Relaxed surfaces of SnTa2Se4 (R-3m)

Miller indices refer to the conventional cell with roughly a = 3.4 Å, c = 46.7 Å. A slab's termination, or an adsorbate's site, needn't be the most stable one. Unless it was free, the lattice is the bulk crystal's, which may come from another functional.

A (0001) slab (4 Se, 1 Sn and 2 Ta atoms), relaxed in r2SCAN+rVV10:
7
Lattice="3.4366 0 0 -1.7183 2.9762 0 0 0 27.3632" pbc="T T F"
Se 0 0 7.459
Ta 0 1.984 9.112
Se 0 0 10.772
Sn 0 0 13.682
Se 0 0 16.591
Ta 1.718 0.992 18.251
Se 0 0 19.904
